Relaxed structures from a DFT study of Mn on Nb's site at the 1/2⟨111⟩ edge dislocation in Nb (Im-3m)

They can include metastable forms and reference structures, such as a clean host or a free molecule. Learned potentials proposed many of the starting structures, and made any amorphous part.

The defect in the dipole's cell (MnNb413), relaxed in PBEsol with the first 234 atoms held:
414
Lattice="32.6508 0 0 0.5205 27.8185 -2.6723 0 0 8.0168" pbc="T T T"
Nb 3.41 17.716 -1.375
Nb 6.192 17.789 -1.361
Nb 11.879 22.409 -1.353
Nb 14.924 26.809 -1.356
Nb 11.954 26.943 -1.353
Nb 9.033 27.004 -1.351
Nb 8.995 17.804 -1.336
Nb 11.789 17.762 -1.32
Nb 3.279 22.367 -1.34
Nb 6.155 22.422 -1.344
Nb 9.017 22.437 -1.348
Nb 32.827 26.71 -1.335
Nb 3.171 26.859 -1.346
Nb 6.121 26.969 -1.348
Nb 3.302 5.685 -0.053
Nb 6.39 5.885 -0.086
Nb 30.233 0.993 -0.014
Nb 0.581 1.146 -0.026
Nb 15.481 1.141 0.003
Nb 3.584 1.307 -0.032
Nb 12.477 1.31 0.004
Nb 6.557 1.438 -0.029
Nb 9.505 1.443 -0.002
Nb 21.5 5.403 -0.008
Nb 24.36 5.384 -0.013
Nb 27.224 5.407 -0.016
Nb 18.624 5.462 0.002
Nb 30.104 5.469 -0.021
Nb 0.351 5.561 -0.037
Nb 15.724 5.557 0.021
Nb 12.765 5.692 0.037
Nb 16.091 10.279 -0.03
Nb 32.67 10.267 0.012
Nb 2.693 10.448 0
Nb 13.425 10.468 -0.014
Nb 5.356 10.669 -0.003
Nb 10.761 10.688 -0.009
Nb 8.059 10.792 -0.005
Nb 2.559 15.285 -0.034
Nb 5.293 15.411 -0.029
Nb 10.831 15.423 0.014
Nb 8.061 15.461 -0.008
Nb 2.405 20.04 -0.023
Nb 5.227 20.105 -0.019
Nb 8.063 20.132 -0.009
Nb 10.899 20.116 -0.001
Nb 2.25 24.59 0.007
Nb 5.172 24.683 -0.001
Nb 8.065 24.728 -0.011
Nb 10.952 24.707 -0.021
Nb 9.659 5.895 0.06
Nb 4.67 8.166 1.25
Nb 7.227 8.385 1.241
Nb 20.5 3.145 1.339
Nb 23.394 3.094 1.328
Nb 26.281 3.11 1.319
Nb 17.57 3.249 1.349
Nb 29.187 3.184 1.31
Nb 32.135 3.3 1.299
Nb 2.482 3.455 1.286
Nb 5.515 3.633 1.29
Nb 8.533 3.694 1.328
Nb 20.587 7.726 1.312
Nb 23.418 7.691 1.316
Nb 26.255 7.699 1.328
Nb 29.085 7.746 1.334
Nb 17.778 7.8 1.318
Nb 31.895 7.833 1.331
Nb 15.009 7.916 1.344
Nb 2.006 7.959 1.305
Nb 1.711 12.812 1.332
Nb 4.395 12.996 1.317
Nb 12.624 12.958 1.338
Nb 7.131 13.103 1.322
Nb 9.905 13.091 1.343
Nb 4.333 17.747 1.3
Nb 7.125 17.8 1.319
Nb 9.928 17.796 1.343
Nb 4.239 22.39 1.33
Nb 7.11 22.431 1.327
Nb 9.97 22.432 1.323
Nb 1.178 26.762 1.334
Nb 4.16 26.903 1.324
Nb 12.938 26.906 1.319
Nb 7.095 26.991 1.324
Nb 10.002 26.994 1.32
Nb 14.587 3.4 1.363
Nb 11.556 3.588 1.361
Nb 12.324 8.103 1.392
Nb 9.76 8.363 1.449
Nb 1.583 1.199 2.643
Nb 4.579 1.356 2.639
Nb 7.54 1.46 2.65
Nb 31.067 5.497 2.647
Nb 1.327 5.598 2.631
Nb 4.307 5.744 2.611
Nb 7.445 5.911 2.619
Nb 3.465 15.334 2.638
Nb 6.213 15.436 2.649
Nb 3.344 20.066 2.65
Nb 11.918 24.685 2.648
Nb 31.23 1.042 2.654
Nb 16.484 1.085 2.673
Nb 13.477 1.254 2.675
Nb 10.491 1.409 2.674
Nb 19.585 5.438 2.669
Nb 22.454 5.392 2.662
Nb 25.314 5.388 2.658
Nb 28.182 5.424 2.655
Nb 16.697 5.521 2.687
Nb 13.761 5.641 2.702
Nb 10.708 5.841 2.738
Nb 30.86 10.171 2.688
Nb 0.913 10.322 2.68
Nb 14.311 10.4 2.653
Nb 3.578 10.52 2.668
Nb 11.655 10.622 2.663
Nb 6.257 10.727 2.669
Nb 8.96 10.781 2.669
Nb 11.748 15.392 2.689
Nb 8.987 15.458 2.673
Nb 6.172 20.118 2.656
Nb 9.008 20.131 2.667
Nb 11.842 20.102 2.672
Nb 3.228 24.626 2.676
Nb 6.139 24.705 2.668
Nb 9.026 24.729 2.659
Nb 5.519 8.267 3.889
Nb 21.468 3.121 4.008
Nb 24.356 3.092 3.997
Nb 27.246 3.13 3.988
Nb 18.552 3.208 4.018
Nb 30.165 3.218 3.98
Nb 0.478 3.348 3.967
Nb 15.587 3.345 4.031
Nb 3.492 3.516 3.958
Nb 12.568 3.525 4.036
Nb 6.523 3.672 3.973
Nb 9.539 3.677 4.014
Nb 21.529 7.71 3.985
Nb 24.364 7.689 3.992
Nb 27.2 7.711 4.003
Nb 18.711 7.77 3.987
Nb 30.025 7.771 4.008
Nb 0.172 7.871 3.996
Nb 15.926 7.873 4.006
Nb 2.905 8.016 3.965
Nb 13.208 8.029 4.043
Nb 8.07 8.384 3.988
Nb 2.602 12.876 4
Nb 13.518 12.897 4.004
Nb 5.299 13.046 3.986
Nb 8.057 13.111 4.001
Nb 10.819 13.059 4.019
Nb 2.492 17.678 3.969
Nb 5.261 17.772 3.977
Nb 8.06 17.805 4
Nb 10.86 17.782 4.021
Nb 2.317 22.342 4.008
Nb 5.198 22.408 4.001
Nb 8.063 22.436 3.999
Nb 10.923 22.423 3.994
Nb 2.176 26.812 4.002
Nb 5.144 26.94 3.997
Nb 13.928 26.86 3.991
Nb 8.065 27.003 3.995
Nb 10.976 26.972 3.992
Nb 10.613 8.295 4.126
Nb 29.24 0.946 5.333
Nb 32.231 1.093 5.322
Nb 14.479 1.197 5.348
Nb 2.585 1.254 5.315
Nb 5.571 1.402 5.312
Nb 11.483 1.362 5.349
Nb 8.523 1.462 5.334
Nb 20.543 5.418 5.339
Nb 23.407 5.386 5.333
Nb 26.268 5.395 5.329
Nb 29.142 5.445 5.326
Nb 32.032 5.528 5.313
Nb 2.31 5.639 5.299
Nb 5.342 5.82 5.266
Nb 15.199 10.337 5.321
Nb 1.804 10.383 5.349
Nb 12.541 10.544 5.335
Nb 4.464 10.599 5.34
Nb 9.86 10.743 5.339
Nb 7.158 10.771 5.339
Nb 1.658 15.23 5.313
Nb 4.376 15.377 5.312
Nb 7.136 15.454 5.328
Nb 4.285 20.088 5.324
Nb 7.117 20.128 5.332
Nb 9.954 20.126 5.343
Nb 4.203 24.656 5.346
Nb 7.102 24.72 5.337
Nb 9.988 24.722 5.328
Nb 12.888 24.658 5.317
Nb 17.661 5.49 5.352
Nb 14.746 5.596 5.37
Nb 11.752 5.76 5.393
Nb 8.58 5.912 5.356
Nb 31.768 10.217 5.36
Nb 9.91 15.445 5.353
Nb 12.66 15.353 5.362
Nb 1.266 24.55 5.356
Nb 31.147 3.257 6.648
Nb 1.477 3.4 6.634
Nb 4.504 3.579 6.631
Nb 3.794 8.084 6.621
Nb 6.368 8.347 6.551
Nb 22.432 3.104 6.676
Nb 25.318 3.097 6.667
Nb 19.529 3.174 6.687
Nb 28.215 3.155 6.657
Nb 16.581 3.294 6.699
Nb 13.58 3.459 6.709
Nb 10.547 3.64 6.699
Nb 7.53 3.692 6.659
Nb 19.647 7.746 6.658
Nb 22.473 7.699 6.658
Nb 25.31 7.691 6.669
Nb 28.143 7.726 6.677
Nb 16.848 7.834 6.669
Nb 30.961 7.8 6.679
Nb 1.093 7.912 6.66
Nb 14.101 7.968 6.701
Nb 8.903 8.386 6.742
Nb 0.82 12.751 6.68
Nb 3.497 12.938 6.667
Nb 11.725 13.014 6.689
Nb 6.211 13.083 6.66
Nb 8.982 13.107 6.681
Nb 11.458 8.194 6.768
Nb 22.594 17.121 -1.376
Nb 25.283 17.052 -1.363
Nb 27.947 17.245 -1.37
Nb 30.612 17.437 -1.373
Nb 0.664 17.59 -1.377
Nb 23.792 21.759 -1.442
Nb 20.679 22.069 -1.392
Nb 17.683 22.232 -1.381
Nb 14.764 22.345 -1.364
Nb 20.942 26.454 -1.352
Nb 17.941 26.635 -1.359
Nb 19.908 17.313 -1.344
Nb 17.251 17.519 -1.332
Nb 14.549 17.663 -1.319
Nb 27.1 21.989 -1.312
Nb 30.121 22.161 -1.317
Nb 33.041 22.275 -1.33
Nb 23.885 26.339 -1.344
Nb 26.83 26.4 -1.328
Nb 29.819 26.55 -1.329
Nb 21.828 19.547 -0.125
Nb 21.44 0.846 0.001
Nb 24.345 0.809 -0.008
Nb 27.266 0.87 -0.011
Nb 18.488 0.97 0
Nb 21.575 10.048 -0.039
Nb 24.375 10.018 -0.017
Nb 27.174 10.046 0.003
Nb 18.806 10.138 -0.042
Nb 29.945 10.134 0.013
Nb 24.383 14.712 -0.012
Nb 21.624 14.78 -0.034
Nb 27.136 14.783 -0.009
Nb 18.927 14.949 -0.013
Nb 29.829 14.943 -0.023
Nb 16.256 15.139 0.003
Nb 32.507 15.121 -0.03
Nb 13.567 15.308 0.017
Nb 24.329 19.377 -0.023
Nb 19.243 19.817 -0.048
Nb 29.502 19.794 -0.003
Nb 32.251 19.933 -0.019
Nb 16.514 19.97 -0.013
Nb 13.722 20.065 -0.001
Nb 22.885 24.108 -0.028
Nb 25.89 24.126 -0.006
Nb 19.869 24.294 -0.037
Nb 28.928 24.289 0.023
Nb 16.844 24.486 -0.041
Nb 31.939 24.458 0.019
Nb 13.869 24.626 -0.03
Nb 26.868 19.57 0.054
Nb 20.69 12.439 1.294
Nb 23.455 12.373 1.31
Nb 26.232 12.383 1.331
Nb 28.976 12.482 1.339
Nb 17.975 12.589 1.303
Nb 31.68 12.636 1.337
Nb 15.299 12.771 1.319
Nb 23.473 17.033 1.325
Nb 26.165 17.119 1.317
Nb 20.788 17.221 1.326
Nb 28.836 17.307 1.309
Nb 18.136 17.448 1.34
Nb 31.509 17.49 1.299
Nb 1.571 17.636 1.295
Nb 24.977 21.892 1.319
Nb 21.743 21.966 1.288
Nb 28.12 22.062 1.349
Nb 18.679 22.186 1.304
Nb 31.097 22.203 1.346
Nb 1.353 22.308 1.337
Nb 15.732 22.311 1.306
Nb 12.84 22.393 1.317
Nb 24.866 26.348 1.332
Nb 21.927 26.404 1.322
Nb 27.83 26.454 1.345
Nb 18.943 26.574 1.314
Nb 30.826 26.606 1.343
Nb 15.932 26.751 1.314
Nb 15.457 17.619 1.352
Nb 12.715 17.736 1.355
Nb 22.508 10.031 2.639
Nb 19.725 10.1 2.63
Nb 16.989 10.228 2.637
Nb 22.54 14.736 2.641
Nb 19.814 14.881 2.648
Nb 30.719 15.005 2.648
Nb 0.752 15.178 2.641
Nb 22.677 19.409 2.616
Nb 20.137 19.735 2.628
Nb 20.881 24.216 2.641
Nb 17.841 24.426 2.629
Nb 14.85 24.587 2.638
Nb 22.411 0.827 2.67
Nb 25.315 0.816 2.664
Nb 19.478 0.923 2.671
Nb 28.249 0.905 2.661
Nb 25.309 10.022 2.664
Nb 28.103 10.07 2.68
Nb 25.309 14.731 2.665
Nb 28.035 14.834 2.657
Nb 17.143 15.076 2.672
Nb 14.468 15.256 2.685
Nb 27.734 19.666 2.72
Nb 17.438 19.924 2.661
Nb 30.414 19.852 2.671
Nb 0.53 19.971 2.653
Nb 14.656 20.038 2.672
Nb 23.899 24.096 2.657
Nb 26.904 24.18 2.679
Nb 29.932 24.351 2.694
Nb 32.928 24.506 2.686
Nb 25.169 19.475 2.762
Nb 21.609 12.41 3.968
Nb 24.38 12.366 3.989
Nb 27.146 12.416 4.006
Nb 18.875 12.534 3.971
Nb 29.88 12.531 4.012
Nb 16.189 12.711 3.988
Nb 32.573 12.697 4.007
Nb 21.665 17.121 4.002
Nb 24.348 17.081 4.021
Nb 27.05 17.192 3.984
Nb 19.022 17.386 4.015
Nb 29.719 17.384 3.981
Nb 32.408 17.543 3.971
Nb 16.355 17.57 4.022
Nb 13.631 17.703 4.027
Nb 22.889 21.812 3.967
Nb 26.117 21.979 4.023
Nb 19.677 22.119 3.97
Nb 29.133 22.118 4.033
Nb 32.069 22.242 4.018
Nb 16.697 22.273 3.971
Nb 13.797 22.371 3.985
Nb 22.914 26.359 3.994
Nb 25.848 26.374 4.012
Nb 19.95 26.505 3.99
Nb 28.824 26.504 4.019
Nb 16.939 26.689 3.988
Nb 31.828 26.66 4.013
Nb 23.38 0.815 5.341
Nb 26.288 0.841 5.336
Nb 20.463 0.878 5.345
Nb 17.49 1.023 5.347
Nb 23.441 10.023 5.319
Nb 26.242 10.032 5.343
Nb 20.648 10.072 5.303
Nb 17.894 10.182 5.306
Nb 23.46 14.718 5.322
Nb 20.718 14.825 5.317
Nb 26.222 14.752 5.335
Nb 28.931 14.894 5.325
Nb 18.036 15.019 5.339
Nb 31.612 15.065 5.318
Mn 23.497 19.228 5.307
Nb 21.14 19.651 5.277
Nb 18.379 19.883 5.316
Nb 31.315 19.898 5.333
Nb 1.461 20.006 5.322
Nb 15.593 20.009 5.34
Nb 12.785 20.086 5.345
Nb 21.902 24.141 5.308
Nb 24.883 24.091 5.341
Nb 18.854 24.361 5.298
Nb 15.84 24.54 5.307
Nb 29.026 10.1 5.355
Nb 15.364 15.202 5.353
Nb 25.855 19.536 5.399
Nb 28.565 19.748 5.361
Nb 27.913 24.232 5.37
Nb 30.94 24.408 5.368
Nb 22.529 12.385 6.649
Nb 19.783 12.489 6.641
Nb 25.304 12.372 6.671
Nb 28.064 12.444 6.682
Nb 17.082 12.65 6.653
Nb 30.783 12.582 6.683
Nb 14.41 12.835 6.67

The defect in the dipole's cell (MnNb413), relaxed in PBEsol with the first 233 atoms held:
414
Lattice="32.6508 0 0 0.5205 27.8185 -2.6723 0 0 8.0168" pbc="T T T"
Nb 3.41 17.716 -1.375
Nb 6.192 17.789 -1.361
Nb 11.954 26.943 -1.353
Nb 9.033 27.004 -1.351
Nb 8.995 17.804 -1.336
Nb 3.279 22.367 -1.34
Nb 6.155 22.422 -1.344
Nb 9.017 22.437 -1.348
Nb 32.827 26.71 -1.335
Nb 3.171 26.859 -1.346
Nb 6.121 26.969 -1.348
Nb 3.302 5.685 -0.053
Nb 6.39 5.885 -0.086
Nb 30.233 0.993 -0.014
Nb 0.581 1.146 -0.026
Nb 15.481 1.141 0.003
Nb 3.584 1.307 -0.032
Nb 12.477 1.31 0.004
Nb 6.557 1.438 -0.029
Nb 9.505 1.443 -0.002
Nb 21.5 5.403 -0.008
Nb 24.36 5.384 -0.013
Nb 27.224 5.407 -0.016
Nb 18.624 5.462 0.002
Nb 30.104 5.469 -0.021
Nb 0.351 5.561 -0.037
Nb 15.724 5.557 0.021
Nb 12.765 5.692 0.037
Nb 29.946 10.129 0.016
Nb 32.67 10.267 0.012
Nb 2.693 10.448 0
Nb 13.425 10.468 -0.014
Nb 5.356 10.669 -0.003
Nb 10.761 10.688 -0.009
Nb 8.059 10.792 -0.005
Nb 2.559 15.285 -0.034
Nb 5.293 15.411 -0.029
Nb 10.831 15.423 0.014
Nb 8.061 15.461 -0.008
Nb 2.405 20.04 -0.023
Nb 5.227 20.105 -0.019
Nb 8.063 20.132 -0.009
Nb 10.899 20.116 -0.001
Nb 2.25 24.59 0.007
Nb 5.172 24.683 -0.001
Nb 8.065 24.728 -0.011
Nb 10.952 24.707 -0.021
Nb 9.659 5.895 0.06
Nb 4.67 8.166 1.25
Nb 7.227 8.385 1.241
Nb 20.5 3.145 1.339
Nb 23.394 3.094 1.328
Nb 26.281 3.11 1.319
Nb 17.57 3.249 1.349
Nb 29.187 3.184 1.31
Nb 32.135 3.3 1.299
Nb 2.482 3.455 1.286
Nb 5.515 3.633 1.29
Nb 8.533 3.694 1.328
Nb 20.587 7.726 1.312
Nb 23.418 7.691 1.316
Nb 26.255 7.699 1.328
Nb 29.085 7.746 1.334
Nb 17.778 7.8 1.318
Nb 31.895 7.833 1.331
Nb 15.009 7.916 1.344
Nb 2.006 7.959 1.305
Nb 1.711 12.812 1.332
Nb 4.395 12.996 1.317
Nb 12.624 12.958 1.338
Nb 7.131 13.103 1.322
Nb 9.905 13.091 1.343
Nb 1.579 17.634 1.296
Nb 4.333 17.747 1.3
Nb 7.125 17.8 1.319
Nb 9.928 17.796 1.343
Nb 1.353 22.313 1.34
Nb 4.239 22.39 1.33
Nb 7.11 22.431 1.327
Nb 9.97 22.432 1.323
Nb 1.178 26.762 1.334
Nb 4.16 26.903 1.324
Nb 12.938 26.906 1.319
Nb 7.095 26.991 1.324
Nb 10.002 26.994 1.32
Nb 14.587 3.4 1.363
Nb 11.556 3.588 1.361
Nb 12.324 8.103 1.392
Nb 9.76 8.363 1.449
Nb 1.583 1.199 2.643
Nb 4.579 1.356 2.639
Nb 7.54 1.46 2.65
Nb 31.067 5.497 2.647
Nb 1.327 5.598 2.631
Nb 4.307 5.744 2.611
Nb 7.445 5.911 2.619
Nb 0.761 15.171 2.644
Nb 3.465 15.334 2.638
Nb 6.213 15.436 2.649
Nb 3.344 20.066 2.65
Nb 11.918 24.685 2.648
Nb 31.23 1.042 2.654
Nb 13.477 1.254 2.675
Nb 10.491 1.409 2.674
Nb 19.585 5.438 2.669
Nb 22.454 5.392 2.662
Nb 25.314 5.388 2.658
Nb 28.182 5.424 2.655
Nb 16.697 5.521 2.687
Nb 13.761 5.641 2.702
Nb 10.708 5.841 2.738
Nb 30.86 10.171 2.688
Nb 0.913 10.322 2.68
Nb 14.311 10.4 2.653
Nb 3.578 10.52 2.668
Nb 11.655 10.622 2.663
Nb 6.257 10.727 2.669
Nb 8.96 10.781 2.669
Nb 11.748 15.392 2.689
Nb 8.987 15.458 2.673
Nb 6.172 20.118 2.656
Nb 9.008 20.131 2.667
Nb 32.925 24.504 2.688
Nb 3.228 24.626 2.676
Nb 6.139 24.705 2.668
Nb 9.026 24.729 2.659
Nb 5.519 8.267 3.889
Nb 21.468 3.121 4.008
Nb 24.356 3.092 3.997
Nb 27.246 3.13 3.988
Nb 18.552 3.208 4.018
Nb 30.165 3.218 3.98
Nb 0.478 3.348 3.967
Nb 15.587 3.345 4.031
Nb 3.492 3.516 3.958
Nb 12.568 3.525 4.036
Nb 6.523 3.672 3.973
Nb 9.539 3.677 4.014
Nb 21.529 7.71 3.985
Nb 24.364 7.689 3.992
Nb 27.2 7.711 4.003
Nb 18.711 7.77 3.987
Nb 30.025 7.771 4.008
Nb 0.172 7.871 3.996
Nb 15.926 7.873 4.006
Nb 2.905 8.016 3.965
Nb 13.208 8.029 4.043
Nb 8.07 8.384 3.988
Nb 32.579 12.689 4.011
Nb 2.602 12.876 4
Nb 5.299 13.046 3.986
Nb 8.057 13.111 4.001
Nb 10.819 13.059 4.019
Nb 2.492 17.678 3.969
Nb 5.261 17.772 3.977
Nb 8.06 17.805 4
Nb 10.86 17.782 4.021
Nb 2.317 22.342 4.008
Nb 5.198 22.408 4.001
Nb 8.063 22.436 3.999
Nb 10.923 22.423 3.994
Nb 31.825 26.657 4.012
Nb 2.176 26.812 4.002
Nb 5.144 26.94 3.997
Nb 13.928 26.86 3.991
Nb 8.065 27.003 3.995
Nb 10.976 26.972 3.992
Nb 10.613 8.295 4.126
Nb 29.24 0.946 5.333
Nb 32.231 1.093 5.322
Nb 14.479 1.197 5.348
Nb 2.585 1.254 5.315
Nb 5.571 1.402 5.312
Nb 11.483 1.362 5.349
Nb 8.523 1.462 5.334
Nb 20.543 5.418 5.339
Nb 23.407 5.386 5.333
Nb 26.268 5.395 5.329
Nb 29.142 5.445 5.326
Nb 32.032 5.528 5.313
Nb 2.31 5.639 5.299
Nb 5.342 5.82 5.266
Nb 15.199 10.337 5.321
Nb 1.804 10.383 5.349
Nb 12.541 10.544 5.335
Nb 4.464 10.599 5.34
Nb 9.86 10.743 5.339
Nb 7.158 10.771 5.339
Nb 1.658 15.23 5.313
Nb 4.376 15.377 5.312
Nb 7.136 15.454 5.328
Nb 1.47 20.009 5.324
Nb 4.285 20.088 5.324
Nb 7.117 20.128 5.332
Nb 9.954 20.126 5.343
Nb 4.203 24.656 5.346
Nb 7.102 24.72 5.337
Nb 9.988 24.722 5.328
Nb 17.661 5.49 5.352
Nb 14.746 5.596 5.37
Nb 11.752 5.76 5.393
Nb 8.58 5.912 5.356
Nb 31.768 10.217 5.36
Nb 9.91 15.445 5.353
Nb 1.266 24.55 5.356
Nb 31.147 3.257 6.648
Nb 1.477 3.4 6.634
Nb 4.504 3.579 6.631
Nb 3.794 8.084 6.621
Nb 6.368 8.347 6.551
Nb 22.432 3.104 6.676
Nb 25.318 3.097 6.667
Nb 19.529 3.174 6.687
Nb 28.215 3.155 6.657
Nb 16.581 3.294 6.699
Nb 13.58 3.459 6.709
Nb 10.547 3.64 6.699
Nb 7.53 3.692 6.659
Nb 19.647 7.746 6.658
Nb 22.473 7.699 6.658
Nb 25.31 7.691 6.669
Nb 28.143 7.726 6.677
Nb 16.848 7.834 6.669
Nb 30.961 7.8 6.679
Nb 1.093 7.912 6.66
Nb 14.101 7.968 6.701
Nb 8.903 8.386 6.742
Nb 0.82 12.751 6.68
Nb 3.497 12.938 6.667
Nb 11.725 13.014 6.689
Nb 6.211 13.083 6.66
Nb 8.982 13.107 6.681
Nb 11.458 8.194 6.768
Nb 27.95 17.233 -1.354
Nb 19.897 17.29 -1.352
Nb 30.619 17.429 -1.367
Nb 0.663 17.588 -1.376
Nb 23.865 21.894 -1.401
Nb 20.719 22.035 -1.393
Nb 17.704 22.231 -1.377
Nb 14.771 22.345 -1.367
Nb 11.883 22.413 -1.354
Nb 20.937 26.451 -1.354
Nb 17.945 26.629 -1.359
Nb 14.935 26.805 -1.356
Nb 22.574 17.08 -1.346
Nb 25.263 17.081 -1.348
Nb 17.24 17.506 -1.334
Nb 14.547 17.664 -1.321
Nb 11.79 17.765 -1.32
Nb 27.098 21.992 -1.294
Nb 30.118 22.162 -1.317
Nb 33.04 22.275 -1.328
Nb 23.884 26.348 -1.345
Nb 26.84 26.414 -1.325
Nb 29.826 26.555 -1.327
Nb 21.808 19.476 -0.066
Nb 24.344 0.809 -0.006
Nb 21.436 0.85 0
Nb 27.266 0.871 -0.01
Nb 18.487 0.969 0
Nb 21.578 10.049 -0.039
Nb 24.375 10.021 -0.018
Nb 27.174 10.047 0.003
Nb 18.808 10.137 -0.043
Nb 16.092 10.279 -0.03
Nb 24.388 14.731 -0.015
Nb 21.628 14.776 -0.035
Nb 27.131 14.786 -0.009
Nb 18.916 14.939 -0.023
Nb 29.827 14.942 -0.018
Nb 16.249 15.135 0.001
Nb 32.509 15.117 -0.027
Nb 13.565 15.307 0.015
Nb 24.315 19.489 0.044
Nb 19.239 19.8 -0.043
Nb 29.514 19.795 0.016
Nb 32.253 19.931 -0.012
Nb 16.515 19.967 -0.013
Nb 13.721 20.068 -0.003
Nb 22.899 24.118 -0.026
Nb 25.905 24.145 0.004
Nb 19.877 24.276 -0.041
Nb 28.93 24.297 0.025
Nb 16.849 24.48 -0.044
Nb 31.936 24.458 0.02
Nb 13.872 24.627 -0.033
Nb 26.879 19.57 0.095
Nb 20.695 12.443 1.292
Nb 23.457 12.375 1.307
Nb 26.226 12.393 1.328
Nb 28.973 12.484 1.341
Nb 17.975 12.586 1.3
Nb 31.679 12.636 1.339
Nb 15.298 12.77 1.319
Nb 23.444 17.103 1.347
Nb 26.146 17.138 1.318
Nb 20.77 17.186 1.323
Nb 28.833 17.315 1.318
Nb 18.127 17.447 1.339
Nb 31.512 17.487 1.305
Nb 15.449 17.619 1.349
Nb 21.828 21.882 1.26
Nb 25.102 21.949 1.343
Nb 18.692 22.169 1.291
Nb 15.731 22.31 1.298
Nb 12.839 22.396 1.314
Nb 21.928 26.393 1.319
Nb 24.867 26.355 1.338
Nb 27.832 26.46 1.349
Nb 18.951 26.56 1.318
Nb 30.828 26.609 1.343
Nb 15.939 26.745 1.317
Nb 12.71 17.738 1.354
Nb 28.142 22.069 1.374
Nb 31.094 22.205 1.354
Nb 22.508 10.034 2.64
Nb 19.727 10.102 2.629
Nb 16.989 10.228 2.636
Nb 22.539 14.743 2.643
Nb 19.817 14.879 2.645
Nb 30.72 15.004 2.65
Mn 22.621 19.295 2.588
Nb 20.239 19.714 2.607
Nb 17.456 19.929 2.642
Nb 20.902 24.191 2.624
Nb 17.856 24.416 2.624
Nb 14.856 24.584 2.636
Nb 22.409 0.828 2.672
Nb 25.314 0.822 2.666
Nb 19.479 0.918 2.674
Nb 28.249 0.906 2.663
Nb 16.49 1.077 2.677
Nb 25.309 10.024 2.662
Nb 28.102 10.071 2.68
Nb 25.302 14.739 2.657
Nb 28.032 14.839 2.659
Nb 17.142 15.077 2.668
Nb 14.464 15.257 2.684
Nb 24.996 19.499 2.726
Nb 27.679 19.676 2.722
Nb 30.396 19.85 2.675
Nb 0.527 19.971 2.654
Nb 14.658 20.042 2.668
Nb 11.844 20.106 2.672
Nb 23.894 24.097 2.66
Nb 26.911 24.186 2.7
Nb 29.938 24.357 2.702
Nb 22.786 21.782 3.845
Nb 19.696 22.119 3.94
Nb 21.611 12.412 3.97
Nb 24.379 12.371 3.989
Nb 27.147 12.413 4.006
Nb 18.879 12.536 3.968
Nb 29.881 12.53 4.013
Nb 16.189 12.708 3.984
Nb 13.518 12.897 4.004
Nb 24.375 17.047 3.983
Nb 21.688 17.175 3.965
Nb 27.056 17.177 3.98
Nb 19.016 17.376 3.997
Nb 29.722 17.373 3.98
Nb 32.413 17.539 3.971
Nb 16.35 17.572 4.012
Nb 13.632 17.704 4.025
Nb 29.134 22.12 4.04
Nb 32.072 22.24 4.023
Nb 16.714 22.271 3.96
Nb 13.803 22.373 3.982
Nb 22.903 26.36 3.996
Nb 25.845 26.372 4.018
Nb 19.95 26.503 3.993
Nb 28.822 26.502 4.02
Nb 16.942 26.689 3.986
Nb 26.075 21.928 4.059
Nb 20.965 19.626 5.229
Nb 23.376 0.812 5.341
Nb 26.288 0.845 5.335
Nb 20.461 0.877 5.347
Nb 17.492 1.019 5.347
Nb 23.441 10.023 5.319
Nb 26.242 10.031 5.341
Nb 20.649 10.072 5.302
Nb 17.895 10.18 5.304
Nb 23.46 14.726 5.325
Nb 26.225 14.75 5.336
Nb 20.718 14.827 5.311
Nb 28.934 14.884 5.328
Nb 18.032 15.008 5.333
Nb 31.615 15.059 5.319
Nb 23.484 19.393 5.258
Nb 18.343 19.871 5.294
Nb 31.329 19.891 5.337
Nb 15.588 20.01 5.332
Nb 12.784 20.09 5.343
Nb 21.891 24.145 5.303
Nb 24.889 24.111 5.332
Nb 18.868 24.354 5.299
Nb 15.855 24.535 5.304
Nb 12.895 24.659 5.316
Nb 29.025 10.098 5.356
Nb 15.36 15.198 5.35
Nb 12.659 15.354 5.362
Nb 26.02 19.49 5.435
Nb 28.609 19.731 5.366
Nb 27.921 24.233 5.372
Nb 30.943 24.407 5.37
Nb 22.533 12.392 6.646
Nb 19.78 12.481 6.637
Nb 25.308 12.371 6.668
Nb 28.064 12.442 6.683
Nb 17.08 12.645 6.651
Nb 30.783 12.579 6.685
Nb 14.408 12.832 6.668
